Relaxed structures from a DFT study of RuO2 adsorbed on Ru(0001) precovered with 9.8 O per nm²

They can include metastable forms and reference structures, such as a clean host or a free molecule. Learned potentials proposed many of the starting structures, and made any amorphous part.

A slab (O12Ru65), relaxed in rev-vdW-DF2 with the first 32 atoms held:
77
Lattice="10.8425 0 0 -5.4212 9.3898 0 0 0 22.5" pbc="T T F"
Ru 0 1.565 6
Ru 2.711 1.565 6
Ru 5.421 1.565 6
Ru 8.132 1.565 6
Ru -1.355 3.912 6
Ru 1.355 3.912 6
Ru 4.066 3.912 6
Ru 6.777 3.912 6
Ru -2.711 6.26 6
Ru 0 6.26 6
Ru 2.711 6.26 6
Ru 5.421 6.26 6
Ru -4.066 8.607 6
Ru -1.355 8.607 6
Ru 1.355 8.607 6
Ru 4.066 8.607 6
Ru 1.355 0.783 8.138
Ru 4.066 0.783 8.138
Ru 6.777 0.783 8.138
Ru 9.487 0.783 8.138
Ru 0 3.13 8.138
Ru 2.711 3.13 8.138
Ru 5.421 3.13 8.138
Ru 8.132 3.13 8.138
Ru -1.355 5.477 8.138
Ru 1.355 5.477 8.138
Ru 4.066 5.477 8.138
Ru 6.777 5.477 8.138
Ru -2.711 7.825 8.138
Ru 0 7.825 8.138
Ru 2.711 7.825 8.138
Ru 5.421 7.825 8.138
Ru 5.424 1.557 10.247
Ru 1.348 3.924 10.24
Ru 6.783 3.913 10.244
Ru 2.694 6.262 10.243
Ru -4.083 8.615 10.243
Ru -0.004 1.564 10.276
Ru 2.707 1.553 10.267
Ru 8.134 1.56 10.261
Ru -1.356 3.9 10.282
Ru 4.061 3.913 10.341
Ru 0.006 6.249 10.255
Ru -2.724 6.269 10.294
Ru 5.43 6.27 10.266
Ru -1.367 8.614 10.277
Ru 1.373 8.616 10.264
Ru 4.066 8.606 10.278
Ru -0.02 7.807 12.329
Ru 6.761 0.737 12.428
Ru 4.097 0.776 12.411
Ru -0.02 3.143 12.412
Ru 2.733 3.138 12.423
Ru 5.411 3.139 12.436
Ru 8.157 3.142 12.42
Ru -1.346 5.464 12.367
Ru 1.338 5.498 12.395
Ru 4.065 5.453 12.424
Ru 6.794 5.455 12.402
Ru 2.667 7.819 12.422
Ru 1.383 0.761 12.49
Ru 9.469 0.788 12.473
Ru -2.626 7.796 12.469
Ru 5.456 7.8 12.489
O 1.323 3.957 13.631
O 5.424 1.524 13.663
O -0.019 1.611 13.67
O 2.783 1.577 13.663
O 8.104 1.57 13.659
O 6.831 3.936 13.658
O 5.451 6.184 13.665
O 2.661 6.255 13.654
O -3.966 8.542 13.689
O 4.01 8.588 13.662
O -1.287 5.49 14.421
Ru -1.138 7.264 14.528
O -1.03 8.493 15.651

A slab (O12Ru65), relaxed in rev-vdW-DF2 with the first 32 atoms held:
77
Lattice="10.8425 0 0 -5.4212 9.3898 0 0 0 22.5" pbc="T T F"
Ru 0 1.565 6
Ru 2.711 1.565 6
Ru 5.421 1.565 6
Ru 8.132 1.565 6
Ru -1.355 3.912 6
Ru 1.355 3.912 6
Ru 4.066 3.912 6
Ru 6.777 3.912 6
Ru -2.711 6.26 6
Ru 0 6.26 6
Ru 2.711 6.26 6
Ru 5.421 6.26 6
Ru -4.066 8.607 6
Ru -1.355 8.607 6
Ru 1.355 8.607 6
Ru 4.066 8.607 6
Ru 1.355 0.783 8.138
Ru 4.066 0.783 8.138
Ru 6.777 0.783 8.138
Ru 9.487 0.783 8.138
Ru 0 3.13 8.138
Ru 2.711 3.13 8.138
Ru 5.421 3.13 8.138
Ru 8.132 3.13 8.138
Ru -1.355 5.477 8.138
Ru 1.355 5.477 8.138
Ru 4.066 5.477 8.138
Ru 6.777 5.477 8.138
Ru -2.711 7.825 8.138
Ru 0 7.825 8.138
Ru 2.711 7.825 8.138
Ru 5.421 7.825 8.138
Ru -1.374 8.617 10.241
Ru 4.083 8.598 10.233
Ru -0.003 1.574 10.28
Ru 2.712 1.595 10.257
Ru 5.409 1.58 10.3
Ru 8.136 1.561 10.267
Ru -1.357 3.895 10.264
Ru 1.368 3.922 10.258
Ru 4.055 3.891 10.259
Ru 6.755 3.923 10.257
Ru -2.734 6.265 10.27
Ru 0.02 6.272 10.262
Ru 2.694 6.27 10.287
Ru 5.44 6.274 10.281
Ru -4.078 8.583 10.281
Ru 1.362 8.588 10.275
Ru -1.359 5.499 12.329
Ru 1.362 0.776 12.415
Ru 4.079 0.826 12.397
Ru 6.741 0.779 12.376
Ru 9.491 0.893 12.401
Ru -0.111 3.106 12.417
Ru 5.427 3.092 12.414
Ru 8.203 3.062 12.412
Ru 1.313 5.533 12.378
Ru 4.066 5.488 12.417
Ru 0.049 7.779 12.406
Ru 2.675 7.781 12.413
Ru 2.7 3.133 12.467
Ru 6.8 5.463 12.508
Ru -2.71 7.803 12.487
Ru 5.407 7.84 12.473
O 6.827 3.783 13.639
O 1.243 4.007 13.603
O -1.26 8.633 13.612
O 3.987 8.686 13.602
O 2.699 1.559 13.667
O 4.073 3.924 13.652
O -2.568 6.179 13.699
O 5.36 6.265 13.69
O -4.098 8.661 13.688
O 9.473 2.347 13.815
O 6.755 0.573 14.367
Ru 1.362 8.164 14.524
O 1.388 6.971 15.689

A slab (O12Ru65), relaxed in rev-vdW-DF2 with the first 32 atoms held:
77
Lattice="10.8425 0 0 -5.4212 9.3898 0 0 0 22.5" pbc="T T F"
Ru 0 1.565 6
Ru 2.711 1.565 6
Ru 5.421 1.565 6
Ru 8.132 1.565 6
Ru -1.355 3.912 6
Ru 1.355 3.912 6
Ru 4.066 3.912 6
Ru 6.777 3.912 6
Ru -2.711 6.26 6
Ru 0 6.26 6
Ru 2.711 6.26 6
Ru 5.421 6.26 6
Ru -4.066 8.607 6
Ru -1.355 8.607 6
Ru 1.355 8.607 6
Ru 4.066 8.607 6
Ru 1.355 0.783 8.138
Ru 4.066 0.783 8.138
Ru 6.777 0.783 8.138
Ru 9.487 0.783 8.138
Ru 0 3.13 8.138
Ru 2.711 3.13 8.138
Ru 5.421 3.13 8.138
Ru 8.132 3.13 8.138
Ru -1.355 5.477 8.138
Ru 1.355 5.477 8.138
Ru 4.066 5.477 8.138
Ru 6.777 5.477 8.138
Ru -2.711 7.825 8.138
Ru 0 7.825 8.138
Ru 2.711 7.825 8.138
Ru 5.421 7.825 8.138
Ru -1.367 8.618 10.224
Ru 4.074 8.622 10.227
Ru -0.013 1.577 10.25
Ru 2.713 1.578 10.252
Ru 5.409 1.569 10.298
Ru 8.137 1.564 10.295
Ru -1.355 3.901 10.255
Ru 1.352 3.909 10.287
Ru 4.06 3.899 10.255
Ru 6.773 3.916 10.265
Ru -2.718 6.261 10.255
Ru -0.001 6.27 10.291
Ru 2.705 6.268 10.29
Ru 5.425 6.257 10.256
Ru -4.069 8.605 10.326
Ru 1.354 8.588 10.273
Ru 1.354 0.76 12.42
Ru 4.057 0.805 12.386
Ru 6.776 0.794 12.387
Ru 9.492 0.809 12.387
Ru 5.433 3.087 12.423
Ru 8.122 3.086 12.421
Ru -1.354 5.482 12.422
Ru 4.064 5.482 12.423
Ru 1.354 5.562 12.391
Ru -2.72 7.822 12.403
Ru 0.036 7.783 12.412
Ru 2.672 7.781 12.41
Ru 5.431 7.82 12.406
Ru -0.031 3.134 12.472
Ru 2.738 3.135 12.471
Ru 6.777 5.512 12.503
O 1.355 4.053 13.625
O -1.314 8.619 13.602
O 4.023 8.618 13.599
O -0.012 1.514 13.677
O 2.722 1.515 13.676
O 6.779 3.805 13.662
O -1.389 3.915 13.67
O 4.101 3.915 13.666
O -2.661 6.316 13.691
O 5.371 6.314 13.691
O 6.78 0.561 14.389
Ru 1.354 8.155 14.528
O 1.353 6.951 15.683

A slab (O12Ru65), relaxed in rev-vdW-DF2 with the first 32 atoms held:
77
Lattice="10.8425 0 0 -5.4212 9.3898 0 0 0 22.5" pbc="T T F"
Ru 0 1.565 6
Ru 2.711 1.565 6
Ru 5.421 1.565 6
Ru 8.132 1.565 6
Ru -1.355 3.912 6
Ru 1.355 3.912 6
Ru 4.066 3.912 6
Ru 6.777 3.912 6
Ru -2.711 6.26 6
Ru 0 6.26 6
Ru 2.711 6.26 6
Ru 5.421 6.26 6
Ru -4.066 8.607 6
Ru -1.355 8.607 6
Ru 1.355 8.607 6
Ru 4.066 8.607 6
Ru 1.355 0.783 8.138
Ru 4.066 0.783 8.138
Ru 6.777 0.783 8.138
Ru 9.487 0.783 8.138
Ru 0 3.13 8.138
Ru 2.711 3.13 8.138
Ru 5.421 3.13 8.138
Ru 8.132 3.13 8.138
Ru -1.355 5.477 8.138
Ru 1.355 5.477 8.138
Ru 4.066 5.477 8.138
Ru 6.777 5.477 8.138
Ru -2.711 7.825 8.138
Ru 0 7.825 8.138
Ru 2.711 7.825 8.138
Ru 5.421 7.825 8.138
Ru -0.011 1.588 10.248
Ru 4.066 3.894 10.242
Ru -1.372 8.614 10.238
Ru 4.085 8.62 10.244
Ru 2.703 1.584 10.29
Ru 5.419 1.573 10.275
Ru 8.137 1.569 10.29
Ru -1.348 3.898 10.254
Ru 1.344 3.912 10.264
Ru 6.77 3.914 10.267
Ru -2.719 6.277 10.277
Ru -0.001 6.277 10.285
Ru 2.708 6.265 10.288
Ru 5.428 6.261 10.272
Ru -4.064 8.588 10.277
Ru 1.355 8.586 10.274
Ru 4.07 0.837 12.341
Ru 1.366 0.809 12.414
Ru 6.789 0.798 12.378
Ru 9.475 0.823 12.399
Ru 2.738 3.11 12.409
Ru 5.411 3.06 12.421
Ru 8.116 3.093 12.409
Ru -1.353 5.494 12.414
Ru 4.077 5.489 12.428
Ru 1.357 5.556 12.382
Ru 0.038 7.787 12.421
Ru 2.673 7.779 12.411
Ru -0.007 3.131 12.457
Ru 6.779 5.49 12.529
Ru -2.688 7.841 12.465
Ru 5.408 7.803 12.48
O -1.373 3.918 13.643
O 1.398 4.017 13.603
O 3.97 8.639 13.621
O -1.275 8.732 13.608
O 0.008 1.563 13.67
O 6.766 3.778 13.665
O 4.063 3.857 13.651
O -2.621 6.281 13.704
O 5.35 6.253 13.729
O -4.03 8.675 13.66
O 6.789 0.561 14.377
Ru 1.355 8.153 14.528
O 1.336 6.958 15.691

A slab (O12Ru65), relaxed in rev-vdW-DF2 with the first 32 atoms held:
77
Lattice="10.8425 0 0 -5.4212 9.3898 0 0 0 22.5" pbc="T T F"
Ru 0 1.565 6
Ru 2.711 1.565 6
Ru 5.421 1.565 6
Ru 8.132 1.565 6
Ru -1.355 3.912 6
Ru 1.355 3.912 6
Ru 4.066 3.912 6
Ru 6.777 3.912 6
Ru -2.711 6.26 6
Ru 0 6.26 6
Ru 2.711 6.26 6
Ru 5.421 6.26 6
Ru -4.066 8.607 6
Ru -1.355 8.607 6
Ru 1.355 8.607 6
Ru 4.066 8.607 6
Ru 1.355 0.783 8.138
Ru 4.066 0.783 8.138
Ru 6.777 0.783 8.138
Ru 9.487 0.783 8.138
Ru 0 3.13 8.138
Ru 2.711 3.13 8.138
Ru 5.421 3.13 8.138
Ru 8.132 3.13 8.138
Ru -1.355 5.477 8.138
Ru 1.355 5.477 8.138
Ru 4.066 5.477 8.138
Ru 6.777 5.477 8.138
Ru -2.711 7.825 8.138
Ru 0 7.825 8.138
Ru 2.711 7.825 8.138
Ru 5.421 7.825 8.138
Ru 2.715 1.565 10.249
Ru 5.418 1.552 10.235
Ru 6.799 3.898 10.247
Ru 0.001 1.573 10.329
Ru 8.13 1.586 10.258
Ru -1.359 3.906 10.262
Ru 1.36 3.928 10.259
Ru 4.055 3.91 10.327
Ru -2.713 6.264 10.294
Ru 0.009 6.25 10.277
Ru 2.696 6.256 10.254
Ru 5.421 6.286 10.255
Ru -4.082 8.613 10.252
Ru -1.375 8.621 10.27
Ru 1.376 8.619 10.271
Ru 4.079 8.6 10.259
Ru 0.013 7.88 12.322
Ru 1.363 0.78 12.409
Ru 4.115 0.773 12.402
Ru 6.765 0.754 12.422
Ru 9.5 0.789 12.413
Ru 0.018 3.122 12.43
Ru 5.408 3.127 12.421
Ru 2.716 3.152 12.407
Ru 6.747 5.45 12.366
Ru 4.073 5.455 12.416
Ru 2.7 7.835 12.425
Ru 8.158 3.14 12.474
Ru -1.388 5.527 12.455
Ru 1.364 5.52 12.526
Ru -2.623 7.773 12.453
Ru 5.454 7.841 12.476
O 2.737 1.565 13.622
O 5.456 6.224 13.649
O 5.419 1.527 13.681
O 8.153 1.522 13.657
O -1.304 3.93 13.672
O 1.379 3.884 13.69
O 6.753 3.941 13.656
O 2.775 6.259 13.689
O -3.971 8.62 13.653
O 4.057 8.654 13.662
O -1.901 6.675 14.088
Ru -0.048 6.78 14.467
O 0.849 7.204 15.813
